Relaxed surfaces of Hf3Ti6AgS18 (P-3m1)

Miller indices refer to the conventional cell with roughly a = 10.5 Å, c = 6.3 Å. A slab's termination, or an adsorbate's site, needn't be the most stable one. Unless it was free, the lattice is the bulk crystal's, which may come from another functional.

A (0001) slab with F added as an adsorbate (4 Ag, 1 F, 12 Hf, 72 S and 24 Ti atoms), relaxed in r2SCAN with the first 57 atoms held:
113
Lattice="10.5061 0 0 0 18.1971 0 0 0 27.5376" pbc="T T F"
Ag 0 0.001 6.483
S 5.253 6.977 7.939
S 3.423 10.15 7.931
S 7.083 10.15 7.931
S 5.253 0.947 8.003
S 1.83 1.054 7.981
S 8.677 1.054 7.981
S 0 3.965 8.003
S 3.452 4.06 7.994
S 7.054 4.06 7.994
S 1.815 7.108 7.974
S 8.692 7.108 7.974
S 0 10.057 7.965
S 5.253 13.065 7.966
S 1.797 13.175 7.977
S 8.709 13.175 7.977
S 0 16.086 7.976
S 3.436 16.21 7.992
S 7.07 16.21 7.992
Hf 5.253 9.094 9.266
Hf 5.253 3.03 9.445
Ti 1.772 3.092 9.435
Ti 8.734 3.092 9.435
Hf 0 6.085 9.376
Ti 3.511 6.05 9.385
Ti 6.995 6.05 9.385
Ti 1.729 9.111 9.375
Ti 8.777 9.111 9.375
Hf 0 12.128 9.418
Ti 3.481 12.118 9.368
Ti 7.025 12.118 9.368
Ti 1.786 15.113 9.421
Hf 5.253 15.137 9.371
Ti 8.72 15.113 9.421
Hf 0 18.195 9.444
Ti 3.548 18.185 9.425
Ti 6.959 18.185 9.425
S 3.434 1.978 10.832
S 7.072 1.978 10.832
S 0 2.097 10.842
S 1.807 5.04 10.823
S 8.699 5.04 10.823
S 5.253 5.132 10.826
S 3.451 8.061 10.779
S 7.055 8.061 10.779
S 0 8.162 10.805
S 1.816 11.08 10.812
S 8.69 11.08 10.812
S 5.253 11.173 10.776
S 3.455 14.103 10.814
S 7.051 14.103 10.814
S 0 14.221 10.82
S 1.817 17.139 10.84
S 8.689 17.139 10.84
S 5.253 17.224 10.83
Ag 5.253 9.097 12.478
Ag 0 0.002 12.56
S 5.253 6.995 14.133
S 1.819 7.118 14.124
S 8.687 7.118 14.124
S 0 10.072 14.129
S 3.431 10.147 14.128
S 7.075 10.147 14.128
S 5.253 13.059 14.126
S 5.253 0.918 14.204
S 0 3.943 14.159
S 3.439 4.037 14.171
S 7.068 4.037 14.171
S 1.797 13.203 14.162
S 8.709 13.203 14.162
S 3.417 16.215 14.164
S 7.09 16.215 14.164
S 1.639 0.943 14.496
S 8.867 0.943 14.496
S 0 16.293 14.481
Ti 3.474 5.996 15.525
Ti 7.032 5.996 15.525
Hf 0 6.073 15.512
Ti 1.708 9.111 15.533
Hf 5.253 9.092 15.532
Ti 8.798 9.111 15.533
Ti 3.465 12.18 15.536
Ti 7.041 12.18 15.536
Hf 5.253 15.148 15.526
Ti 1.732 3.032 15.63
Hf 5.253 3.005 15.634
Ti 8.775 3.032 15.63
Hf 0 12.15 15.593
Ti 1.76 15.181 15.641
Ti 8.746 15.181 15.641
Ti 3.524 18.165 15.631
Ti 6.982 18.165 15.631
Hf 0 0.006 16.523
S 3.453 1.993 17.04
S 7.053 1.993 17.04
S 1.819 5.1 16.981
S 5.253 5.146 16.965
S 8.687 5.1 16.981
S 3.422 8.048 16.983
S 7.084 8.048 16.983
S 0 8.155 16.952
S 1.818 11.073 16.967
S 8.688 11.073 16.967
S 5.253 11.192 16.981
S 3.496 14.061 16.989
S 7.01 14.061 16.989
S 0 14.186 17.038
S 5.253 17.192 17.018
S 0 2.457 17.172
S 2.096 16.965 17.172
S 8.41 16.965 17.172
F 0 0.029 18.449
Ag 5.253 9.089 18.494

A (0001) slab with F added as an adsorbate (4 Ag, 1 F, 12 Hf, 72 S and 24 Ti atoms), relaxed in r2SCAN with the first 57 atoms held:
113
Lattice="10.5061 0 0 0 18.1971 0 0 0 27.5376" pbc="T T F"
Ag 0 0.001 6.483
S 5.253 6.977 7.939
S 3.423 10.15 7.931
S 7.083 10.15 7.931
S 5.253 0.947 8.003
S 1.83 1.054 7.981
S 8.677 1.054 7.981
S 0 3.965 8.003
S 3.452 4.06 7.994
S 7.054 4.06 7.994
S 1.815 7.108 7.974
S 8.692 7.108 7.974
S 0 10.057 7.965
S 5.253 13.065 7.966
S 1.797 13.175 7.977
S 8.709 13.175 7.977
S 0 16.086 7.976
S 3.436 16.21 7.992
S 7.07 16.21 7.992
Hf 5.253 9.094 9.266
Hf 5.253 3.03 9.445
Ti 1.772 3.092 9.435
Ti 8.734 3.092 9.435
Hf 0 6.085 9.376
Ti 3.511 6.05 9.385
Ti 6.995 6.05 9.385
Ti 1.729 9.111 9.375
Ti 8.777 9.111 9.375
Hf 0 12.128 9.418
Ti 3.481 12.118 9.368
Ti 7.025 12.118 9.368
Ti 1.786 15.113 9.421
Hf 5.253 15.137 9.371
Ti 8.72 15.113 9.421
Hf 0 18.195 9.444
Ti 3.548 18.185 9.425
Ti 6.959 18.185 9.425
S 3.434 1.978 10.832
S 7.072 1.978 10.832
S 0 2.097 10.842
S 1.807 5.04 10.823
S 8.699 5.04 10.823
S 5.253 5.132 10.826
S 3.451 8.061 10.779
S 7.055 8.061 10.779
S 0 8.162 10.805
S 1.816 11.08 10.812
S 8.69 11.08 10.812
S 5.253 11.173 10.776
S 3.455 14.103 10.814
S 7.051 14.103 10.814
S 0 14.221 10.82
S 1.817 17.139 10.84
S 8.689 17.139 10.84
S 5.253 17.224 10.83
Ag 5.253 9.097 12.478
Ag 0 0.002 12.56
S 5.254 0.926 14.216
S 1.802 1.028 14.247
S 8.707 1.024 14.245
S 0.007 3.95 14.192
S 3.454 4.047 14.198
S 7.067 4.058 14.198
S 5.254 7.03 14.225
S 1.83 7.111 14.196
S 8.691 7.106 14.172
S 3.47 10.124 14.224
S 7.033 10.123 14.232
S 10.496 10.05 14.18
S 5.252 13.066 14.181
S 1.805 13.178 14.196
S 8.69 13.179 14.199
S -0.001 16.117 14.241
S 3.438 16.209 14.2
S 7.068 16.207 14.201
Hf 5.266 3.007 15.642
Ti 8.756 3.053 15.622
Ti 3.502 5.977 15.58
Ti 7.032 6.044 15.602
Hf 0.006 6.062 15.57
Ti 1.673 9.123 15.575
Ti 8.747 9.081 15.622
Ti 7.004 12.139 15.62
Hf 10.501 12.143 15.627
Ti 3.504 12.152 15.607
Ti 1.773 15.147 15.628
Ti 8.727 15.141 15.635
Hf 5.252 15.153 15.592
Ti 3.525 18.175 15.647
Ti 6.988 18.171 15.644
Ti 1.735 3.027 15.652
Hf 5.236 9.087 15.772
Hf -0.001 18.18 15.768
S 3.446 1.975 17.042
S 7.076 1.98 17.04
S 1.8 5.016 17.019
S 8.712 5.025 17.02
S 5.252 5.12 17.018
S 10.501 8.14 17.008
S 1.806 11.071 17.011
S 8.689 11.077 17.016
S 3.453 14.112 17.03
S 7.05 14.116 17.034
S 0 14.215 17.033
S 5.254 17.224 17.046
S 0.001 2.111 17.078
S 3.368 8.003 17.055
S 7.112 8.013 17.055
S 5.247 11.237 17.057
S 1.835 17.123 17.079
S 8.672 17.127 17.082
Ag 4.723 8.779 18.787
F 5.839 9.406 20.281

A (0001) slab (4 Ag, 12 Hf, 72 S and 24 Ti atoms), relaxed in r2SCAN with the first 57 atoms held:
112
Lattice="10.5061 0 0 0 18.1971 0 0 0 27.5376" pbc="T T F"
Ag 0 0.001 6.483
S 5.253 6.977 7.939
S 3.423 10.15 7.931
S 7.083 10.15 7.931
S 5.253 0.947 8.003
S 1.83 1.054 7.981
S 8.677 1.054 7.981
S 0 3.965 8.003
S 3.452 4.06 7.994
S 7.054 4.06 7.994
S 1.815 7.108 7.974
S 8.692 7.108 7.974
S 0 10.057 7.965
S 5.253 13.065 7.966
S 1.797 13.175 7.977
S 8.709 13.175 7.977
S 0 16.086 7.976
S 3.436 16.21 7.992
S 7.07 16.21 7.992
Hf 5.253 9.094 9.266
Hf 5.253 3.03 9.445
Ti 1.772 3.092 9.435
Ti 8.734 3.092 9.435
Hf 0 6.085 9.376
Ti 3.511 6.05 9.385
Ti 6.995 6.05 9.385
Ti 1.729 9.111 9.375
Ti 8.777 9.111 9.375
Hf 0 12.128 9.418
Ti 3.481 12.118 9.368
Ti 7.025 12.118 9.368
Ti 1.786 15.113 9.421
Hf 5.253 15.137 9.371
Ti 8.72 15.113 9.421
Hf 0 18.195 9.444
Ti 3.548 18.185 9.425
Ti 6.959 18.185 9.425
S 3.434 1.978 10.832
S 7.072 1.978 10.832
S 0 2.097 10.842
S 1.807 5.04 10.823
S 8.699 5.04 10.823
S 5.253 5.132 10.826
S 3.451 8.061 10.779
S 7.055 8.061 10.779
S 0 8.162 10.805
S 1.816 11.08 10.812
S 8.69 11.08 10.812
S 5.253 11.173 10.776
S 3.455 14.103 10.814
S 7.051 14.103 10.814
S 0 14.221 10.82
S 1.817 17.139 10.84
S 8.689 17.139 10.84
S 5.253 17.224 10.83
Ag 5.253 9.097 12.478
Ag 0 0.002 12.56
S 5.253 0.932 14.237
S 0 3.96 14.211
S 3.447 4.055 14.216
S 7.059 4.055 14.216
S 5.253 6.999 14.195
S 1.82 7.117 14.204
S 8.687 7.117 14.204
S 0 10.071 14.206
S 3.437 10.154 14.199
S 7.069 10.154 14.199
S 5.253 13.072 14.221
S 1.798 13.19 14.228
S 8.708 13.19 14.228
S 3.437 16.211 14.23
S 7.069 16.211 14.23
S 1.801 1.032 14.261
S 8.705 1.032 14.261
S 0 16.119 14.265
Ti 3.482 6.003 15.602
Ti 7.024 6.003 15.602
Hf 0 6.064 15.591
Ti 1.705 9.109 15.61
Hf 5.253 9.098 15.597
Ti 8.802 9.109 15.61
Ti 3.468 12.18 15.62
Ti 7.038 12.18 15.62
Hf 5.253 15.165 15.624
Ti 1.741 3.042 15.654
Hf 5.253 3.009 15.664
Ti 8.765 3.042 15.654
Hf 0 12.155 15.672
Ti 1.77 15.174 15.673
Ti 8.736 15.174 15.673
Ti 3.523 18.181 15.667
Ti 6.983 18.181 15.667
Hf 0 0 15.774
S 1.801 5.035 17.043
S 8.705 5.035 17.043
S 5.253 5.131 17.036
S 0 8.148 17.033
S 1.818 11.079 17.047
S 8.688 11.079 17.047
S 3.438 1.987 17.067
S 7.068 1.987 17.067
S 0 2.118 17.101
S 3.423 8.04 17.057
S 7.083 8.04 17.057
S 5.253 11.207 17.066
S 3.456 14.116 17.065
S 7.05 14.116 17.065
S 0 14.225 17.078
S 1.829 17.142 17.11
S 8.677 17.142 17.11
S 5.253 17.233 17.077
Ag 5.253 9.095 18.555
